Relaxed structures: amorphous SiO2/HfO2 with an oxide layer of 75% Sc and 25% Na

Each slab has the added oxide between SiO2 below and HfO2 above. Learned potentials melted, quenched and relaxed it. DFT then relaxed only its middle, for up to 12 steps.

A slab (Hf24Na2O106Sc6Si24), relaxed in r2SCAN:
162
Lattice="10.5 0 0 0 10.5 0 0 0 29" pbc="T T F"
O 4.816 9.271 5.489
O 5.303 1.534 5.615
O 2.946 6.941 5.712
O 7.318 10.379 5.7
O 1.127 8.597 5.803
O 5.71 4.229 5.916
Si 5.718 0.02 6.063
O 1.994 0.681 6.132
O 5.503 6.865 6.197
Si 4.252 7.87 6.205
O 0.053 6.23 6.279
O 7.854 5.862 6.415
Si 1.434 7.113 6.398
O 9.991 10.393 6.406
Si 5.011 2.874 6.497
O 3.381 3.003 6.463
O 0.699 2.908 6.572
Si 1.025 9.971 6.631
Si 8.499 0.38 6.712
O 8.59 2.023 6.69
Si 6.28 5.552 6.703
Si 2.096 2.129 6.888
Si 9.253 5.872 7.247
Si 9.8 2.844 7.42
O 5.594 0.103 7.686
O 3.852 8.416 7.672
O 9.397 4.352 7.786
O 5.571 2.79 8.042
O 1.685 7.072 8.017
O 1.512 9.627 8.161
O 8.112 10.235 8.155
O 6.005 5.307 8.304
O 2.183 1.842 8.493
O 9.069 6.907 8.511
Si 2.499 8.381 8.553
O 10.091 1.973 8.756
Si 6.66 10.375 8.868
Si 5.738 3.947 9.181
Si 0.984 1.976 9.614
O 6.327 8.992 9.598
O 6.801 1.013 10.005
O 4.472 4.35 10.142
Si 9.352 6.611 10.145
O 2.684 8.375 10.128
O 6.911 3.565 10.2
O 0.859 3.482 10.279
O 5.341 6.834 10.466
O 0.335 7.152 10.519
O 0.971 0.9 10.785
O 9.35 5.098 10.783
Si 6.5 7.907 10.753
O 8.079 7.4 10.863
Si 7.36 2.208 10.957
O 8.976 2.425 11.135
Si 4.403 5.669 11.128
Si 1.841 7.395 11.117
Si 10.093 3.731 11.291
O 2.83 6.101 11.255
O 6.282 8.624 12.209
Na 4.157 1.33 12.256
Sc 10.346 1.09 12.426
O 6.73 1.916 12.411
O 5.119 5.387 12.527
O 1.618 8.196 12.481
O 0.054 3.334 12.774
O 8.807 10.39 13.117
O 3.932 9.778 13.397
Sc 8.197 8.435 13.525
Si 5.271 8.966 13.56
O 1.21 1.127 13.764
O 7.38 6.289 13.847
O 9.953 7.406 13.814
Si 5.769 6.01 13.922
Si 1.035 7.768 13.927
Hf 7.395 1.142 14.155
O 5.069 7.487 14.173
O 6.416 9.858 14.333
O 3.873 1.803 14.395
O 1.838 6.445 14.383
Sc 2.649 0.297 14.819
O 9.09 2.109 14.893
Sc 0.701 2.758 14.891
O 5.298 4.95 14.994
O 1.337 8.965 14.978
O 2.463 3.999 15.229
O 6.474 2.556 15.258
O 0.077 4.806 15.496
Sc 8.861 6.168 15.463
O 8.114 8.196 15.46
Hf 4.495 3.223 15.599
Si 1.638 5.356 15.565
O 1.736 1.591 16.287
Hf 8.104 2.812 16.594
O 7.857 4.8 16.627
O 7.455 0.74 16.792
Sc 0.79 8.661 16.925
O 2.101 6.049 16.964
O 9.89 7.093 17.028
Hf 7.856 9.242 17.086
O 4.477 1.735 17.199
O 9.786 9.978 17.264
O 4.439 4.41 17.393
O 6.333 6.875 17.505
O 2.44 9.829 17.468
O 9.658 2.397 17.85
Hf 2.651 1.475 18.047
O 6.059 9.571 18.043
Hf 6.272 4.97 18.135
O 6.766 2.958 18.193
Hf 5.975 1.053 18.497
O 2.224 3.335 18.583
Hf 2.894 5.157 18.584
Hf 9.697 0.733 18.798
O 8.201 8.376 18.901
Hf 9.692 6.902 19.012
O 4.09 8.062 19.032
O 0.814 8.298 18.969
Hf 6.043 7.854 19.134
Hf 2.588 9.143 19.343
O 4.156 0.482 19.445
Na 0.067 3.61 19.448
O 1.126 0.595 19.454
O 7.852 0.624 19.5
O 4.727 5.646 19.513
O 0.875 5.687 19.488
O 7.945 5.75 19.459
O 2.687 1.947 21.134
O 6.183 1.943 21.136
O 9.687 1.942 21.141
O 2.689 7.197 21.142
O 6.185 7.193 21.145
O 9.684 7.193 21.145
O 2.682 4.67 21.337
O 6.183 4.669 21.336
O 9.688 4.666 21.336
O 2.683 9.921 21.34
O 6.186 9.916 21.335
O 9.684 9.917 21.332
Hf 0.933 0.533 21.621
Hf 4.436 0.531 21.623
Hf 7.934 0.532 21.622
Hf 0.934 5.781 21.629
Hf 4.433 5.783 21.63
Hf 7.936 5.783 21.627
Hf 2.684 3.194 22.722
Hf 6.183 3.196 22.72
Hf 9.685 3.196 22.723
Hf 2.684 8.447 22.726
Hf 6.185 8.445 22.727
Hf 9.685 8.449 22.724
O 0.942 1.901 23.095
O 4.436 1.901 23.094
O 7.927 1.904 23.092
O 7.936 4.343 23.147
O 0.941 7.153 23.099
O 4.435 7.15 23.104
O 7.936 7.153 23.1
O 0.93 9.594 23.149
O 4.436 9.59 23.148
O 7.935 9.594 23.148
O 0.932 4.341 23.155
O 4.43 4.341 23.15

A slab (Hf24Na2O106Sc6Si24), relaxed in r2SCAN:
162
Lattice="10.5 0 0 0 10.5 0 0 0 28" pbc="T T F"
O 3.835 1.949 5.022
O 5.42 7.312 5.021
O 4.566 9.791 5.105
O 7.179 9.641 5.183
O 4.214 4.76 5.269
O 2.009 0.063 5.456
O 0.617 8.298 5.513
O 9.753 10.49 5.514
O 0.619 5.64 5.649
O 2.869 7.014 5.56
Si 5.799 8.831 5.587
Si 3.579 0.453 5.665
Si 4.319 6.324 5.765
O 7.817 1.751 5.872
Si 3.627 3.347 5.868
Si 8.202 0.136 5.995
O 2.006 3.444 6.046
Si 0.658 9.84 6.011
Si 1.352 7.005 6.109
O 9.778 3.491 6.156
Si 0.667 4.243 6.479
Si 8.435 2.931 6.856
O 3.978 0.544 7.243
O 5.976 8.555 7.18
O 4.425 3.103 7.264
O 7.401 4.099 7.379
O 4.625 6.351 7.367
O 0.725 9.852 7.62
O 8.092 10.269 7.589
O 1.272 7.04 7.742
Si 4.677 1.736 8.102
O 0.771 4.534 8.077
O 8.822 2.155 8.223
Si 5.634 7.336 8.193
O 6.238 1.427 8.426
Si 7.788 0.97 8.637
O 6.863 6.361 8.643
Si 7.007 4.768 8.93
Si 1.101 5.914 8.856
Si 1.255 9.708 9.109
O 2.612 8.853 9.281
O 1.473 0.732 9.548
O 3.924 1.822 9.501
O 10.214 6.271 9.636
O 4.856 7.702 9.561
O 2.465 6.168 9.713
O 8.227 4.348 9.934
O 0.098 8.913 9.917
O 5.693 4.574 9.965
Si 3.273 7.587 10.049
O 8.107 0.557 10.167
Si 2.599 1.537 10.383
Si 9.932 7.584 10.523
O 1.953 2.987 10.775
O 8.594 7.979 11.271
Si 8.331 3.925 11.504
Si 8.803 0.861 11.62
Si 5.467 4.635 11.645
O 3.326 7.718 11.618
Na 6.223 8.043 11.648
O 3.014 0.704 11.675
O 8.917 2.462 11.798
O 0.387 7.221 11.881
O 10.275 0.305 11.975
O 4.053 3.902 11.982
O 6.846 3.877 12.147
Si 2.443 3.62 12.194
O 9.398 4.934 12.249
O 1.657 5.063 12.387
O 5.534 6.012 12.535
Si 0.231 5.754 12.646
O 7.918 0.019 12.733
Sc 9.802 9.04 12.812
Sc 2.48 7.797 13.343
Sc 2.106 0.496 13.362
O 1.983 2.678 13.409
O 1.061 9.182 13.686
O 3.551 9.46 13.707
O 0.183 6.281 14.166
O 5.876 8.489 14.491
O 8.756 8.548 14.479
O 5.523 0.517 14.618
O 4.9 4.227 14.63
Hf 5.412 6.092 14.679
Hf 7.409 10.049 14.659
Si 4.682 9.593 14.82
Na 10.278 2.8 14.908
O 3.518 6.975 14.953
O 2.948 1.038 15.154
Sc 4.621 2.401 15.201
O 7.516 5.905 15.227
O 8.407 1.055 15.441
Hf 9.26 6.815 15.473
O 4.148 9.427 16.369
O 9.647 5.112 16.538
Sc 2.617 7.824 16.686
O 6.108 2.597 16.779
O 5.655 5.779 16.79
O 6.761 9.87 16.817
O 0.996 2.434 16.911
O 3.55 2.761 16.903
O 1.455 9.568 16.923
O 1.618 6.094 17.046
Hf 2.446 0.874 17.052
O 9.744 7.89 17.149
Hf 7.571 4.757 17.189
Hf 7.586 1.189 17.283
Sc 2.182 4.239 17.377
O 8.578 2.996 17.749
O 9.235 0.519 18.249
O 3.801 7.785 18.249
Hf 0.041 9.43 18.346
Hf 5.283 9.508 18.252
O 3.955 0.722 18.362
O 8.349 5.97 18.435
Hf 10.338 6.126 18.355
Hf 10.302 2.347 18.521
Hf 4.909 2.705 18.474
Hf 4.942 6.178 18.583
O 3.7 4.489 18.673
O 1.153 0.759 18.927
O 6.361 0.876 18.946
O 0.761 4.241 18.887
O 6.296 4.283 18.913
O 0.931 7.768 19.038
O 6.224 7.832 18.973
O 10.36 2.535 20.611
O 5.105 2.551 20.61
O 5.109 6.041 20.61
O 10.364 6.038 20.612
O 5.107 9.539 20.603
O 10.357 9.544 20.605
O 2.384 2.545 20.809
O 7.633 2.545 20.805
O 2.387 6.042 20.806
O 7.639 6.039 20.799
O 2.384 9.543 20.798
O 7.631 9.54 20.809
Hf 1.269 0.792 21.092
Hf 6.521 0.793 21.091
Hf 1.271 4.293 21.097
Hf 6.518 4.293 21.095
Hf 1.271 7.793 21.089
Hf 6.52 7.788 21.091
Hf 3.855 2.544 22.196
Hf 9.105 2.54 22.193
Hf 3.856 6.043 22.195
Hf 9.104 6.039 22.192
Hf 3.855 9.542 22.186
Hf 9.107 9.54 22.191
O 2.708 0.791 22.617
O 5.147 0.794 22.558
O 7.958 0.793 22.619
O 10.398 0.788 22.565
O 2.707 4.296 22.626
O 5.149 4.296 22.57
O 7.957 4.293 22.621
O 10.398 4.288 22.567
O 2.708 7.796 22.616
O 5.149 7.793 22.562
O 7.958 7.786 22.619
O 10.398 7.795 22.559

A slab (Hf24Na2O106Sc6Si24), relaxed in r2SCAN:
162
Lattice="10.5 0 0 0 10.5 0 0 0 29" pbc="T T F"
O 3.696 0.195 5.492
O 1.957 2.213 5.53
O 0.95 10.071 5.579
O 6.264 9.827 5.693
O 7.103 7.134 5.866
O 8.821 9.131 5.875
Si 2.177 0.62 5.952
O 6.562 4.452 5.96
O 1.336 4.87 6.046
O 9.173 5.46 5.956
O 0.394 7.495 6.207
Si 5.102 0.3 6.349
O 3.919 3.954 6.305
Si 7.304 8.705 6.321
Si 2.313 3.588 6.396
Si 7.601 5.665 6.403
Si 10.387 9.056 6.363
O 5.554 1.892 6.469
Si 0.138 5.901 6.557
Si 5.445 3.518 6.763
O 2.238 0.575 7.561
O 4.855 10.169 7.833
O 2.057 3.175 7.944
O 6.982 8.707 7.934
O 10.259 9.547 7.906
O 7.612 5.646 8.025
O 0.058 5.784 8.172
O 5.776 3.847 8.353
Si 1.889 1.726 8.629
O 4.657 7.613 8.738
Si 5.565 8.991 8.699
O 2.491 6.22 8.896
O 0.335 1.472 9.025
Si 6.919 4.729 9.157
Si 10.296 10.442 9.235
Si 0.997 5.904 9.445
O 7.927 3.59 9.745
Si 3.538 7.082 9.762
O 2.745 1.777 10.01
O 8.926 10.38 10.094
O 0.944 4.484 10.184
O 5.777 9.535 10.191
O 0.837 9.723 10.222
O 6.471 5.58 10.426
O 0.545 7.098 10.447
O 2.886 8.327 10.517
Na 5.001 2.701 10.627
O 4.081 6.12 10.949
Si 1.349 8.44 11.039
Si 8.179 3.308 11.336
Si 2.347 1.838 11.644
Si 8.8 0.201 11.706
O 8.752 1.838 11.672
Si 0.553 4.137 11.709
Si 5.553 6.129 11.667
O 9.408 4.297 11.83
Si 6.062 9.215 11.759
O 0.847 2.543 11.913
O 6.137 7.609 11.964
O 6.787 3.326 12.102
O 2.274 0.38 12.213
O 7.452 9.927 12.155
O 3.409 2.878 12.285
O 1.158 8.368 12.613
O 1.42 5.011 12.714
O 4.897 9.856 12.655
O 9.903 0.029 12.854
O 5.305 5.237 12.958
Na 10.24 6.649 13.12
Sc 3.375 4.705 13.351
Sc 9.825 2.054 13.79
Sc 1.393 10.049 13.773
Sc 6.275 3.096 14.062
Si 4.754 10.312 14.217
O 5.635 1.149 14.486
O 8.006 2.013 14.525
O 9.786 4.011 14.511
O 3.243 0.177 14.638
O 0.917 1.331 14.691
O 4.176 3.531 14.875
O 3.29 6.13 14.856
O 0.673 6.23 15.158
O 5.3 9.132 15.162
Sc 2.715 2.03 15.316
Si 0.257 4.695 15.544
O 6.634 4.379 15.565
Si 2.1 6.916 15.593
O 1.824 8.534 15.619
Sc 7.222 0.663 15.812
O 1.606 3.812 15.808
O 8.256 9.492 15.857
Hf 4.804 4.911 16.424
O 5.049 6.771 16.865
O 10.107 4.783 17.066
Hf 5.022 8.77 17.103
Hf 7.916 4.157 17.183
O 7.908 6.412 17.212
O 2.362 6.754 17.22
O 2.736 1.809 17.295
O 7.326 2.208 17.277
O 5.884 0.118 17.355
Hf 8.364 8.45 17.475
O 10.273 2.233 17.569
O 10.231 7.715 17.651
Hf 1.498 8.598 17.818
Hf 1.383 3.372 17.881
O 3.403 4.415 17.88
O 6.078 4.585 18.046
O 3.43 9.459 18.14
O 6.519 8.341 18.318
O 8.474 10.265 18.555
O 1.074 10.254 18.768
Hf 6.732 1.11 18.903
Hf 3.046 0.811 19.01
Hf 9.925 6.027 18.982
Hf 6.653 6.337 18.96
Hf 9.972 1.014 19.058
O 8.394 4.79 19.099
Hf 2.978 5.97 19.091
O 1.171 4.88 19.215
O 4.829 1.697 19.476
O 4.731 6.915 19.55
O 1.528 7.448 19.516
O 1.488 2.127 19.564
O 8.351 2.097 19.649
O 8.454 7.367 19.595
O 3.101 0.845 21.191
O 6.605 0.846 21.191
O 10.104 0.845 21.192
O 3.108 6.096 21.191
O 6.61 6.095 21.188
O 10.106 6.094 21.19
O 3.109 3.373 21.391
O 6.611 3.374 21.388
O 10.109 3.373 21.389
O 3.108 8.624 21.385
O 6.607 8.623 21.383
O 10.108 8.623 21.386
Hf 1.357 2.261 21.677
Hf 4.861 2.263 21.676
Hf 8.358 2.261 21.677
Hf 1.358 7.512 21.673
Hf 4.857 7.512 21.671
Hf 8.358 7.511 21.67
Hf 3.11 4.847 22.778
Hf 10.108 4.847 22.777
Hf 6.611 4.85 22.776
Hf 3.107 10.099 22.776
Hf 6.606 10.096 22.775
Hf 10.106 10.098 22.776
O 1.355 0.893 23.15
O 4.855 0.894 23.147
O 1.359 6.142 23.146
O 4.861 6.144 23.145
O 8.358 6.146 23.148
O 8.356 0.894 23.152
O 1.358 3.701 23.205
O 4.862 3.703 23.202
O 8.359 3.704 23.202
O 1.357 8.952 23.198
O 4.858 8.951 23.199
O 8.355 8.953 23.195

A slab (Hf24Na2O106Sc6Si24), relaxed in r2SCAN:
162
Lattice="10.5 0 0 0 10.5 0 0 0 29" pbc="T T F"
O 8.274 3.358 5.387
O 6.327 1.685 5.469
O 5.627 4.313 5.703
O 10.084 5.055 5.797
O 4.597 10.316 5.829
O 1.891 0.118 5.928
Si 6.782 3.162 5.959
O 0.167 2.249 6.102
Si 9.652 3.538 6.243
O 1.067 7.062 6.249
O 9.786 10.264 6.228
O 9.02 7.674 6.269
O 7.184 9.766 6.331
Si 5.993 0.391 6.396
O 3.303 5.57 6.544
O 3.271 8.268 6.468
Si 3.222 9.884 6.549
Si 0.534 0.724 6.631
Si 10.114 6.482 6.607
Si 8.67 9.215 6.759
Si 4.653 4.762 6.968
Si 2.508 6.942 6.961
O 6.888 3.154 7.587
O 4.352 3.371 7.805
O 9.363 3.619 7.827
O 5.704 0.952 7.92
O 5.41 5.811 7.934
O 3.261 10.345 8.101
O 9.987 6.098 8.199
O 0.81 0.624 8.261
Si 5.638 2.513 8.394
O 8.748 9.251 8.381
O 2.224 7.022 8.553
Si 9.175 4.836 8.865
O 6.569 7.898 8.879
O 7.698 5.417 9.129
Si 6.348 6.304 9.134
Si 2.168 0.381 9.15
Si 8.01 8.391 9.49
Si 3.374 6.894 9.865
O 3.024 1.466 9.996
O 0.969 2.682 9.993
O 5.784 2.714 9.99
O 4.99 6.22 10.151
O 3.844 8.428 10.198
O 9.754 4.638 10.349
O 1.532 9.92 10.318
O 8.64 7.834 10.754
O 2.584 6.155 11.027
Si 2.255 2.5 11.079
Si 10.457 3.371 11.062
Si 5.239 3.028 11.518
O 3.601 3.365 11.453
Na 0.128 6.658 11.489
Si 4.352 8.739 11.706
O 5.605 9.752 11.718
Si 1.661 10.184 11.898
O 9.57 2.475 12.006
O 1.285 3.732 12.033
O 5.682 4.396 12.202
O 1.801 1.292 12.268
O 3.006 9.428 12.443
O 5.423 1.729 12.466
Sc 3.933 5.46 12.47
O 0.358 9.6 12.628
O 4.531 7.465 12.678
Si 5.877 0.265 12.998
O 7.457 0.347 13.364
Sc 0.397 2.572 13.555
O 9.963 7.408 13.768
O 10.065 4.725 13.918
O 2.528 6.175 13.914
Si 0.061 8.913 14.093
O 5.037 10.152 14.232
Sc 3.179 8.069 14.272
Si 8.359 0.486 14.709
O 9.344 1.803 14.716
Si 9.862 6.115 14.74
O 4.047 4.268 14.754
O 9.372 9.719 14.806
O 1.431 8.849 14.888
O 1.067 3.227 15.356
Hf 2.231 4.84 15.403
Sc 9.168 3.761 15.594
O 8.578 5.763 15.643
O 4.25 7.909 15.842
O 7.343 3.118 15.878
O 0.576 6.192 15.889
O 7.392 0.442 16.015
Hf 5.463 3.683 16.021
O 4.777 1.815 16.241
Sc 5.21 10.047 16.218
O 5.57 5.434 17.204
O 2.664 5.408 17.289
Na 7.689 7.041 17.279
O 3.609 10.32 17.487
Hf 7.648 1.84 17.627
O 9.447 3.242 17.568
O 5.898 8.434 17.625
Hf 4.349 7.052 17.671
O 9.715 8.164 17.67
Hf 0.805 7.014 17.806
O 2.48 2.696 17.944
O 2.494 7.974 17.861
O 5.894 3.074 18.005
Sc 0.562 1.86 18.131
O 6.208 0.593 18.266
O 9.167 0.695 18.271
Hf 4.267 1.64 18.273
O 1.009 0.152 18.981
O 0.578 5.434 19.006
O 7.734 5.504 19.129
Hf 2.507 4.312 19.198
Hf 9.65 9.44 19.195
Hf 2.647 9.521 19.23
Hf 5.92 4.586 19.299
Hf 9.308 4.319 19.351
O 4.159 5.594 19.367
Hf 5.908 9.467 19.352
O 7.82 2.903 19.701
O 0.776 8.205 19.749
O 4.318 8.179 19.681
O 7.777 8.706 19.727
O 4.176 0.299 19.828
O 0.639 3.008 19.751
O 4.194 3.105 19.803
O 2.495 4.182 21.402
O 5.996 4.186 21.403
O 9.487 4.187 21.404
O 2.494 9.431 21.397
O 5.995 9.435 21.399
O 9.486 9.435 21.398
O 2.498 1.656 21.593
O 5.999 1.658 21.598
O 9.497 1.659 21.596
O 2.497 6.905 21.595
O 5.997 6.907 21.599
O 9.496 6.908 21.596
Hf 0.748 2.771 21.884
Hf 4.248 2.771 21.884
Hf 7.747 2.776 21.887
Hf 0.748 8.019 21.88
Hf 4.249 8.02 21.881
Hf 7.747 8.025 21.884
Hf 2.498 0.184 22.98
Hf 5.998 0.185 22.984
Hf 9.496 0.186 22.983
Hf 2.497 5.434 22.985
Hf 5.998 5.435 22.988
Hf 9.496 5.437 22.988
O 0.749 1.331 23.409
O 4.247 1.33 23.41
O 7.748 1.333 23.411
O 0.746 4.141 23.355
O 4.247 4.14 23.358
O 7.745 4.142 23.366
O 0.748 6.582 23.41
O 4.247 6.582 23.412
O 7.748 6.584 23.413
O 0.745 9.39 23.35
O 4.247 9.389 23.353
O 7.745 9.391 23.36

A slab (Hf24Na2O106Sc6Si24), relaxed in r2SCAN:
162
Lattice="10.5 0 0 0 10.5 0 0 0 29" pbc="T T F"
O 10.432 10.447 5.258
O 2.629 0.649 5.359
O 0.204 5.222 5.356
O 7.85 9.579 5.382
O 0.784 2.546 5.537
O 2.8 4.302 5.476
O 8.093 5.905 5.547
O 5.471 4.987 5.588
O 6.049 7.687 5.741
O 9.876 7.841 5.71
Si 1.084 0.961 5.84
O 5.212 10.276 5.755
Si 1.238 4.073 5.938
Si 9.383 9.387 5.952
O 4.524 2.376 6.072
Si 6.55 6.152 6.054
Si 9.622 6.257 6.057
Si 6.425 9.243 6.139
Si 4.026 0.804 6.228
Si 4.257 4.004 6.171
O 1.032 0.646 7.428
O 1.184 4.244 7.549
O 6.723 6.075 7.649
O 9.28 9.691 7.557
O 4.113 4.438 7.729
O 9.85 6.064 7.676
O 6.734 9.429 7.742
O 3.598 0.367 7.761
Si 2.177 0.593 8.55
Si 8.024 10.09 8.505
O 7.815 1.216 8.595
Si 0.467 5.274 8.569
O 5.628 2.714 8.875
Si 4.726 4.048 9.144
O 1.466 6.396 9.12
Si 6.618 6.341 9.275
O 2.19 1.915 9.448
O 1.732 9.864 9.48
Si 7.086 2.199 9.606
O 7.879 3.566 9.755
O 5.649 5.162 9.845
O 10.23 4.601 9.858
O 5.973 7.674 9.937
O 8.062 6.128 9.976
O 8.224 9.562 10.005
O 3.569 3.918 10.25
O 3.413 7.531 10.236
Si 8.732 4.733 10.47
Si 1.96 6.928 10.569
Si 2.8 2.61 10.781
O 4.581 9.759 10.759
Si 4.743 8.129 10.922
Si 1.072 9.713 10.93
O 7.447 1.346 11.019
O 10.21 0.117 11.233
O 0.95 8.132 11.154
Si 8.486 0.055 11.266
O 4.054 1.712 11.348
O 2.018 5.767 11.629
Si 3.915 0.202 11.879
O 1.722 2.765 11.919
O 2.189 10.412 11.991
Na 5.683 3.911 12.148
O 8.523 4.58 12.073
O 4.762 7.831 12.51
O 8.113 9.849 12.652
O 9.658 2.368 12.81
Hf 0.809 1.429 13.209
Si 9.352 3.874 13.336
O 4.486 10.472 13.338
Hf 2.074 5.211 13.532
O 3.842 4.185 13.586
O 0.104 4.861 13.61
O 2.147 7.303 13.919
O 5.887 2.615 14.02
Si 8.787 9.6 14.133
O 10.282 10.299 14.098
Hf 3.874 8.572 14.283
O 9.195 8.095 14.548
O 1.394 2.468 14.628
O 8.586 3.707 14.749
Si 4.745 3.497 14.772
Sc 0.754 8.412 14.849
Sc 5.745 0.895 15.027
O 2.28 9.614 15.097
O 7.704 10.263 15.169
O 2.222 5.162 15.551
Na 9.684 5.918 15.639
O 4.357 7.125 15.574
O 3.998 2.374 15.73
O 5.359 4.632 15.738
O 4.733 9.843 15.729
Sc 2.106 3.143 16.345
Sc 6.019 6.285 16.43
Hf 8.797 3.133 16.675
O 0.931 7.453 16.682
O 0.127 3.84 16.801
O 7.785 5.074 16.925
Sc 3.098 10.292 16.871
O 6.583 1.409 16.966
Hf 2.809 6.476 16.959
O 1.726 1.27 17.244
O 9.26 1.222 17.322
O 6.543 8.381 17.265
Hf 7.756 10.089 17.292
O 3.218 8.419 17.722
O 9.363 9.111 17.771
O 2.683 4.614 17.909
O 4.727 6.326 18.054
O 4.507 10.473 18.399
Hf 0.348 1.199 18.63
Hf 0.235 7.969 18.591
Hf 5.04 8.494 18.564
Sc 0.548 4.674 18.718
O 9.628 6.233 18.678
Hf 5.615 1.604 18.806
O 9.116 3.441 18.77
O 6.242 3.689 18.783
Hf 7.944 5.036 18.883
Hf 4.379 4.499 19.105
O 1.671 6.534 19.138
O 3.95 2.62 19.163
O 1.104 9.898 19.224
O 6.992 10.45 19.24
O 1.207 2.868 19.356
O 6.989 6.66 19.525
O 5.28 8.512 20.613
O 5.295 5.062 20.85
O 0.113 1.133 20.902
O 0.245 4.838 20.887
O 0.122 8.116 20.859
O 5.498 1.345 21.024
O 2.764 4.849 21.026
O 2.686 8.311 20.967
O 2.703 1.193 21.112
Hf 1.863 3.057 21.254
O 7.958 4.55 21.316
Hf 1.657 6.511 21.272
Hf 1.575 10.007 21.336
Hf 6.69 10.006 21.26
Hf 6.899 6.376 21.443
O 7.934 8.402 21.487
O 8.009 0.917 21.912
Hf 6.811 2.855 22.402
Hf 4.173 8.284 22.381
Hf 9.537 4.735 22.5
Hf 4.293 4.985 22.535
Hf 9.595 8.077 22.538
Hf 4.225 1.098 22.634
Hf 9.77 1.398 22.633
O 3.449 3.062 22.704
O 0.534 3.061 22.779
O 0.343 6.487 22.842
O 5.522 6.814 22.817
O 5.468 9.821 22.829
O 3.03 6.602 22.87
O 2.919 9.944 22.943
O 8.403 6.427 22.96
O 10.442 9.972 22.986
O 8.621 3.007 23.342
O 5.981 4.34 23.321
O 5.751 1.788 23.641

A slab (Hf24Na2O106Sc6Si24), relaxed in r2SCAN:
162
Lattice="10.5 0 0 0 10.5 0 0 0 29" pbc="T T F"
O 8.019 7.15 5.412
O 6.321 9.27 5.517
O 5.318 6.712 5.663
O 4.869 4.063 5.804
O 8.17 0.663 5.867
O 5.598 1.404 6.039
Si 6.573 7.713 5.99
O 0.346 6.641 6.059
O 3.066 2.214 6.217
Si 6.651 0.181 6.304
O 2.818 5.676 6.31
Si 4.449 5.534 6.404
O 0.367 1.914 6.455
Si 4.62 2.615 6.537
Si 9.285 6.987 6.45
O 8.524 3.012 6.636
Si 9.27 1.555 6.732
O 1.88 10.378 6.782
Si 1.857 1.486 7.014
Si 1.638 6.504 7.061
O 9.398 8.479 7.103
O 8.886 5.684 7.332
O 2.342 7.92 7.381
O 6.735 7.722 7.609
Si 8.494 4.187 7.749
O 6.513 10.289 7.902
O 4.791 5.529 7.999
Si 1.972 9.331 8.015
O 9.37 0.597 8.055
O 4.869 2.918 8.138
O 7.057 4.287 8.449
Si 9.541 9.507 8.358
O 1.124 5.967 8.527
O 2.27 1.735 8.602
Si 6.81 8.898 8.719
O 9.59 3.572 8.777
Si 5.484 4.293 8.794
O 0.569 9.319 8.852
O 3.149 9.835 9.007
O 8.307 9.073 9.344
Si 0.018 4.919 9.441
Si 2.749 0.781 9.814
O 5.755 8.445 9.908
O 9.585 6.095 10.047
O 5.389 4.446 10.368
O 3.647 6.533 10.407
O 1.486 0.461 10.734
O 3.769 1.676 10.726
O 0.853 4.499 10.801
Si 4.688 7.752 10.908
Si 4.459 5.371 11.297
Sc 0.375 6.832 11.314
O 0.177 8.717 11.407
O 3.873 8.9 11.697
Si 0.675 10.153 11.858
O 5.352 6.61 11.995
O 3.679 4.208 12.116
Si 3.66 2.497 12.157
O 9.956 0.632 12.255
Sc 0.793 3.603 12.69
O 2.212 2.271 12.806
O 4.892 1.928 13.031
O 7.536 1.507 13.096
O 10.302 6.321 13.133
Si 3.009 8.83 13.1
O 1.77 9.9 13.086
O 2.36 7.326 13.152
Si 9.101 1.256 13.499
O 9.834 2.706 13.747
Si 6.247 2.07 13.922
O 6.396 3.674 14.141
Na 5.909 7.399 14.159
O 8.269 7.837 14.276
O 4.012 9.163 14.296
Si 9.266 6.624 14.356
O 1.236 4.426 14.47
O 8.65 5.127 14.645
O 9.246 0.262 14.735
Na 1.407 0.999 14.742
Hf 1.629 6.319 14.75
O 6.11 1.204 15.307
Si 7.233 4.495 15.28
O 10.353 6.861 15.614
O 6.406 5.781 15.713
Sc 8.222 9.359 15.722
Sc 10.117 3.756 15.753
Hf 4.723 10.215 15.907
O 2.96 6.624 16.032
O 6.353 8.858 15.966
O 3.152 0.943 16.064
O 7.884 3.331 16.221
O 0.303 2.118 16.353
Sc 6.669 7.08 17.292
O 8.58 8.154 17.325
O 0.545 4.878 17.361
O 4.179 8.895 17.387
O 8.346 0.211 17.519
Sc 6.944 1.818 17.575
O 5.051 0.777 17.786
O 8.208 5.662 17.762
O 4.947 6.077 17.942
Hf 9.957 6.728 17.934
O 1.281 10.466 17.85
Hf 10.132 1.284 18.017
Hf 2.855 1.474 17.964
Hf 3.274 7.187 17.95
O 1.286 7.593 17.975
O 3.327 3.418 18.371
O 8.754 2.609 18.622
O 6.289 3.338 18.664
O 1.11 2.389 18.929
O 6.457 8.375 18.968
Hf 1.389 4.305 19.124
Hf 4.824 4.581 19.224
Hf 8.201 9.405 19.215
Hf 4.883 9.727 19.239
Hf 8.092 4.371 19.271
Hf 1.192 9.156 19.358
O 9.864 8.113 19.498
O 2.939 5.63 19.625
O 3.134 8.43 19.595
O 9.995 0.15 19.748
O 6.666 0.314 19.75
O 3.202 0.505 19.702
O 10.062 5.353 19.666
O 6.554 5.557 19.86
O 1.3 4.388 21.386
O 4.795 4.389 21.389
O 8.305 4.392 21.388
O 1.295 9.639 21.381
O 4.805 9.64 21.382
O 8.3 9.641 21.381
O 1.304 1.667 21.569
O 4.798 1.668 21.574
O 8.301 1.667 21.574
O 1.301 6.913 21.579
O 4.8 6.915 21.576
O 8.298 6.916 21.577
Hf 3.05 0.55 21.86
Hf 10.052 0.548 21.861
Hf 6.55 0.55 21.862
Hf 3.05 5.796 21.871
Hf 6.549 5.8 21.868
Hf 10.049 5.797 21.871
Hf 1.302 3.132 22.967
Hf 4.799 3.132 22.969
Hf 8.303 3.132 22.967
Hf 1.3 8.383 22.965
Hf 4.801 8.384 22.965
Hf 8.3 8.387 22.966
O 3.046 4.423 23.345
O 6.55 4.426 23.339
O 10.055 4.425 23.345
O 3.048 9.674 23.328
O 6.552 9.679 23.337
O 10.049 9.677 23.336
O 3.05 1.98 23.394
O 6.55 1.986 23.39
O 10.054 1.983 23.388
O 3.052 7.233 23.397
O 6.548 7.236 23.394
O 10.048 7.235 23.394
